Relaxed surfaces of LuWO4 (P2/c)

Miller indices refer to the conventional cell with roughly a = 5.0 Å, b = 5.4 Å, c = 5.2 Å, beta = 96.9°. A slab's termination, or an adsorbate's site, needn't be the most stable one. Unless it was free, the lattice is the bulk crystal's, which may come from another functional.

A (010) slab (8 Lu, 32 O and 8 W atoms), relaxed in r2SCAN+U:
48
Lattice="4.4989 5.1831 0 -5.6406 5.1831 0 0 0 25.0987" pbc="T T F"
O 1.182 2.707 6.359
O -2.031 5.059 6.362
O 3.013 5.075 6.358
O 0.585 7.907 6.362
Lu -0.15 1.297 7.321
Lu -0.721 6.481 7.327
W -2.97 3.889 7.427
W 2.099 3.89 7.428
O -1.633 2.694 8.163
O -4.308 5.085 8.163
O 0.764 5.088 8.171
O -2.206 7.876 8.172
O 1.016 2.48 8.998
O -1.886 5.304 9.001
O 3.184 5.301 8.996
O 0.445 7.658 8.999
W -3.254 6.484 9.665
W 1.815 6.481 9.666
Lu -0.435 3.891 10.046
Lu -1.005 9.073 10.042
O -1.478 2.109 10.836
O -4.461 5.673 10.834
O 0.612 5.671 10.839
O -2.051 7.293 10.838
O 0.894 3.081 11.766
O -1.763 4.7 11.767
O 3.301 4.703 11.758
O 0.329 8.262 11.758
Lu -0.148 1.299 12.554
Lu -0.72 6.484 12.556
W -2.97 3.888 12.934
W 2.102 3.894 12.934
O -1.598 2.708 13.604
O -4.339 5.066 13.596
O 0.73 5.074 13.604
O -2.17 7.901 13.598
O 1.048 2.495 14.443
O -1.915 5.289 14.442
O 3.149 5.284 14.423
O 0.483 7.682 14.423
W -3.254 6.484 15.171
W 1.816 6.483 15.172
Lu -0.433 3.892 15.282
Lu -1.004 9.075 15.268
O -1.781 2.493 16.243
O -4.22 5.334 16.233
O 0.916 5.289 16.243
O -2.284 7.63 16.233

A (010) slab with H2O added as an adsorbate (2 H, 8 Lu, 33 O and 8 W atoms), relaxed in r2SCAN+U with the first 16 atoms held:
51
Lattice="4.4989 5.1831 0 -5.6406 5.1831 0 0 0 25.0987" pbc="T T F"
O 1.182 2.707 6.359
O -2.031 5.059 6.362
O 3.013 5.075 6.358
O 0.585 7.907 6.362
Lu -0.15 1.297 7.321
Lu -0.721 6.481 7.327
W -2.97 3.889 7.427
W 2.099 3.89 7.428
O -1.633 2.694 8.163
O -4.308 5.085 8.163
O 0.764 5.088 8.171
O -2.206 7.876 8.172
O 1.016 2.48 8.998
O -1.886 5.304 9.001
O 3.184 5.301 8.996
O 0.445 7.658 8.999
W -3.262 6.473 9.648
W 1.813 6.476 9.678
Lu -0.442 3.881 10.032
Lu -1.023 9.086 10.062
O -1.475 2.103 10.84
O 0.583 5.673 10.824
O -2.086 7.302 10.838
O -4.446 5.679 10.861
O -1.78 4.647 11.708
O 3.277 4.731 11.729
O 0.863 3.121 11.812
O 0.299 8.275 11.783
Lu -0.764 6.465 12.507
Lu -0.129 1.277 12.585
W 2.147 3.812 12.948
W -2.969 3.901 12.925
O -2.043 7.984 13.525
O -1.618 2.675 13.636
O 0.797 5.197 13.632
O -4.33 5.034 13.695
O -1.898 5.382 14.187
O 3.164 5.221 14.35
O 1.141 2.52 14.458
O 0.538 7.734 14.516
W 1.736 6.292 15.093
Lu -0.566 3.906 15.226
Lu -1.038 9.011 15.236
W -3.278 6.284 15.409
O -1.366 2.048 16.246
O -2.343 7.579 16.243
O 0.852 5.375 16.302
O -4.788 5.609 16.26
H -0.601 1.442 16.4
O -2.282 4.747 16.44
H -2.565 4.602 17.346

A (010) slab (8 Lu, 32 O and 8 W atoms), relaxed in r2SCAN+U with the first 16 atoms held:
48
Lattice="4.4989 5.1831 0 -5.6406 5.1831 0 0 0 25.0987" pbc="T T F"
O 1.182 2.707 6.359
O -2.031 5.059 6.362
O 3.013 5.075 6.358
O 0.585 7.907 6.362
Lu -0.15 1.297 7.321
Lu -0.721 6.481 7.327
W -2.97 3.889 7.427
W 2.099 3.89 7.428
O -1.633 2.694 8.163
O -4.308 5.085 8.163
O 0.764 5.088 8.171
O -2.206 7.876 8.172
O 1.016 2.48 8.998
O -1.886 5.304 9.001
O 3.184 5.301 8.996
O 0.445 7.658 8.999
W -3.257 6.479 9.661
W 1.812 6.477 9.661
Lu -0.441 3.89 10.048
Lu -1.013 9.072 10.048
O -1.484 2.101 10.835
O -4.471 5.682 10.829
O 0.602 5.682 10.834
O -2.055 7.283 10.838
O 0.869 3.112 11.796
O -1.752 4.673 11.772
O 3.312 4.674 11.769
O 0.303 8.295 11.797
Lu -0.149 1.276 12.553
Lu -0.719 6.458 12.556
W -2.94 3.838 12.958
W 2.125 3.84 12.958
O -1.598 2.636 13.587
O -4.257 5.159 13.605
O 0.805 5.154 13.614
O -2.17 7.822 13.58
O 1.064 2.531 14.45
O -1.895 5.195 14.448
O 3.172 5.193 14.438
O 0.498 7.716 14.445
W -3.39 6.285 15.173
W 1.697 6.305 15.173
Lu -0.52 3.739 15.321
Lu -1.11 8.902 15.314
O -1.789 2.346 16.21
O -2.341 7.491 16.201
O 0.866 5.244 16.322
O -4.265 5.264 16.318

A (010) slab with NH3 added as an adsorbate (3 H, 8 Lu, 1 N, 32 O and 8 W atoms), relaxed in r2SCAN+U with the first 16 atoms held:
52
Lattice="4.4989 5.1831 0 -5.6406 5.1831 0 0 0 25.0987" pbc="T T F"
O 1.182 2.707 6.359
O -2.031 5.059 6.362
O 3.013 5.075 6.358
O 0.585 7.907 6.362
Lu -0.15 1.297 7.321
Lu -0.721 6.481 7.327
W -2.97 3.889 7.427
W 2.099 3.89 7.428
O -1.633 2.694 8.163
O -4.308 5.085 8.163
O 0.764 5.088 8.171
O -2.206 7.876 8.172
O 1.016 2.48 8.998
O -1.886 5.304 9.001
O 3.184 5.301 8.996
O 0.445 7.658 8.999
W -3.255 6.482 9.665
W 1.812 6.478 9.66
Lu -0.438 3.887 10.044
Lu -1.005 9.071 10.049
O -1.486 2.099 10.84
O -4.468 5.682 10.834
O 0.615 5.671 10.84
O -2.049 7.283 10.836
O 0.858 3.105 11.777
O -1.752 4.69 11.764
O 3.318 4.657 11.773
O 0.317 8.285 11.781
Lu -0.161 1.304 12.559
Lu -0.714 6.486 12.559
W -2.961 3.912 12.945
W 2.07 3.916 12.943
O -1.635 2.697 13.629
O -4.307 5.145 13.588
O 0.763 5.139 13.619
O -2.234 7.81 13.604
O -1.916 5.265 14.405
O 3.191 5.257 14.358
O 0.441 7.707 14.445
O 1.057 2.587 14.452
W 1.842 6.489 15.119
W -3.127 6.64 15.146
Lu -0.901 9.224 15.272
Lu -0.485 3.926 15.394
O -1.453 2.095 16.223
O -4.063 5.36 16.228
O 0.801 5.48 16.249
O -2.297 7.722 16.299
H -2.521 4.786 17.358
N -1.535 4.543 17.497
H -1.068 5.33 17.933
H -1.502 3.748 18.125

A (010) slab with NH3 added as an adsorbate (3 H, 8 Lu, 1 N, 32 O and 8 W atoms), relaxed in r2SCAN+U with the first 16 atoms held:
52
Lattice="4.4989 5.1831 0 -5.6406 5.1831 0 0 0 25.0987" pbc="T T F"
O 1.182 2.707 6.359
O -2.031 5.059 6.362
O 3.013 5.075 6.358
O 0.585 7.907 6.362
Lu -0.15 1.297 7.321
Lu -0.721 6.481 7.327
W -2.97 3.889 7.427
W 2.099 3.89 7.428
O -1.633 2.694 8.163
O -4.308 5.085 8.163
O 0.764 5.088 8.171
O -2.206 7.876 8.172
O 1.016 2.48 8.998
O -1.886 5.304 9.001
O 3.184 5.301 8.996
O 0.445 7.658 8.999
W -3.256 6.481 9.666
W 1.812 6.477 9.663
Lu -0.436 3.889 10.046
Lu -1.008 9.072 10.043
O -1.489 2.11 10.84
O -4.466 5.677 10.835
O 0.61 5.673 10.839
O -2.054 7.289 10.838
O 3.297 4.687 11.742
O 0.87 3.093 11.786
O -1.761 4.698 11.758
O 0.314 8.276 11.773
Lu -0.167 1.295 12.552
Lu -0.717 6.483 12.563
W -2.967 3.904 12.931
W 2.097 3.902 12.938
O -1.618 2.724 13.625
O -4.323 5.106 13.597
O 0.767 5.114 13.622
O -2.186 7.877 13.599
O 3.202 5.272 14.346
O -1.916 5.304 14.395
O 0.457 7.678 14.433
O 1.063 2.545 14.47
W -3.262 6.502 15.132
W 1.869 6.501 15.116
Lu -1.01 9.078 15.253
Lu -0.465 3.964 15.383
O -1.444 2.146 16.211
O -4.123 5.271 16.234
O -2.291 7.629 16.245
O 0.874 5.443 16.25
H -2.533 4.74 17.409
N -1.518 4.648 17.462
H -1.145 5.543 17.76
H -1.309 3.961 18.178
